Relaxed structures: TlAlPo2

Films of TlAlPo2 with (101) faces were cut to different thicknesses. Each has the bulk's composition, and bare surfaces. Indices refer to the conventional cell of the ordered crystal (I4/mcm). The in-plane lattice was held at the bulk's, and all atoms relaxed.

TlAlPo2 (I4/mcm), relaxed in LDA (SIESTA):
{"group": "I4/mcm", "cell": {"a": 8.494, "c": 6.891}, "sites": [["Al", "4b", 0, 0.5, 0.25], ["Po", "8h", 0.1785, 0.3215, 0.5], ["Tl", "4a", 0, 0, 0.25]]}

The (101) surface of TlAlPo2 (I4/mcm), 5.4 Å film, relaxed in PBEsol (VASP):
8
Lattice="6.9675 0.0008 0 -1.71 6.7544 0 0 0 16.4684" pbc="T T F"
Po 2.903 1.666 6.492
Po -0.592 4.241 6.807
Tl 4.15 6.698 7.276
Al 0.48 6.392 8.172
Al 1.357 3.026 8.296
Tl 4.653 2.721 9.192
Po 2.429 5.177 9.661
Po 0.643 0.998 9.977

The (101) surface of TlAlPo2 (I4/mcm), 5.4 Å film, relaxed in r2SCAN (VASP):
8
Lattice="7.1478 0.0215 0 -1.7342 6.9342 0 0 0 16.4684" pbc="T T F"
Po 3.123 1.753 6.646
Po -0.412 4.436 6.706
Tl 4.124 6.633 7.246
Al 0.52 6.574 8.186
Al 1.391 3.107 8.282
Tl 4.935 3.07 9.223
Po 0.523 0.994 9.822
Po 2.323 5.246 9.763

The (101) surface of TlAlPo2 (I4/mcm), 5.4 Å film, relaxed in LDA (SIESTA):
8
Lattice="6.9236 -0.0076 0 -1.7074 6.7098 0 0 0 16.4684" pbc="T T F"
Po 2.91 1.653 6.502
Po -0.597 4.204 6.794
Tl 4.103 6.628 7.284
Al 0.464 6.342 8.174
Al 1.349 3.008 8.294
Tl 4.634 2.715 9.184
Po 2.411 5.146 9.674
Po 0.611 0.987 9.966

The (101) surface of TlAlPo2 (I4/mcm), 8.1 Å film, relaxed in PBEsol (VASP):
12
Lattice="6.9675 0.0008 0 -1.71 6.7544 0 0 0 19.1548" pbc="T T F"
Po 2.846 1.496 6.328
Tl 6.663 0.649 6.798
Po -0.911 4.181 7.296
Al 1.691 3.499 7.449
Po 2.793 5.198 9.236
Tl 4.395 1.989 9.577
Al 0.061 5.372 9.577
Po 0.932 1.223 9.919
Al 4.812 6.493 11.706
Po -0.856 4.138 11.859
Tl 2.539 3.858 12.356
Po 4.297 0.367 12.827

The (101) surface of TlAlPo2 (I4/mcm), 8.1 Å film, relaxed in r2SCAN (VASP):
12
Lattice="7.1478 0.0215 0 -1.7342 6.9342 0 0 0 19.1548" pbc="T T F"
Po 2.829 1.739 6.172
Tl 6.889 0.704 6.672
Al 1.692 3.714 7.336
Po -0.918 4.3 7.278
Po 2.757 5.288 9.221
Tl 4.457 1.983 9.577
Al 0.036 5.464 9.577
Po 0.93 1.125 9.934
Al 5.079 6.662 11.819
Po -0.859 4.254 11.877
Tl 2.62 4.026 12.482
Po 4.62 0.345 12.983

The (101) surface of TlAlPo2 (I4/mcm), 8.1 Å film, relaxed in LDA (SIESTA):
12
Lattice="6.9236 -0.0076 0 -1.7074 6.7098 0 0 0 19.1548" pbc="T T F"
Po 2.822 1.418 6.378
Tl 6.583 0.629 6.845
Po -0.912 4.158 7.287
Al 1.708 3.509 7.392
Po 2.788 5.173 9.228
Tl 4.369 1.975 9.577
Al 0.06 5.343 9.577
Po 0.933 1.235 9.927
Al 4.801 6.482 11.762
Po -0.85 4.11 11.868
Tl 2.52 3.791 12.31
Po 4.208 0.339 12.777

The (101) surface of TlAlPo2 (I4/mcm), 10.7 Å film, relaxed in PBEsol (VASP):
16
Lattice="6.9675 0.0008 0 -1.71 6.7544 0 0 0 21.8412" pbc="T T F"
Po 2.847 1.514 6.346
Tl 6.665 0.617 6.809
Po -0.901 4.156 7.29
Al 1.699 3.517 7.496
Po 2.859 5.198 9.229
Tl 4.349 1.961 9.428
Al 0.124 5.375 9.552
Po 0.906 1.174 9.979
Po -0.781 4.152 11.862
Al 5.259 6.707 12.289
Tl 2.744 3.366 12.413
Po 4.234 0.129 12.612
Al 5.393 1.81 14.345
Po 1.025 1.17 14.551
Tl 0.428 4.71 15.032
Po 4.246 3.813 15.495

The (101) surface of TlAlPo2 (I4/mcm), 10.7 Å film, relaxed in LDA (SIESTA):
16
Lattice="6.9236 -0.0076 0 -1.7074 6.7098 0 0 0 21.8412" pbc="T T F"
Po 2.845 1.419 6.413
Tl 6.602 0.561 6.835
Po -0.896 4.102 7.289
Al 1.716 3.488 7.47
Po 2.857 5.17 9.225
Tl 4.327 1.948 9.471
Al 0.12 5.334 9.548
Po 0.891 1.172 9.977
Po -0.774 4.117 11.864
Al 5.214 6.657 12.293
Tl 2.714 3.334 12.37
Po 4.184 0.112 12.616
Al 5.325 1.793 14.371
Po 1.014 1.187 14.552
Tl 0.439 4.721 15.006
Po 4.197 3.863 15.428
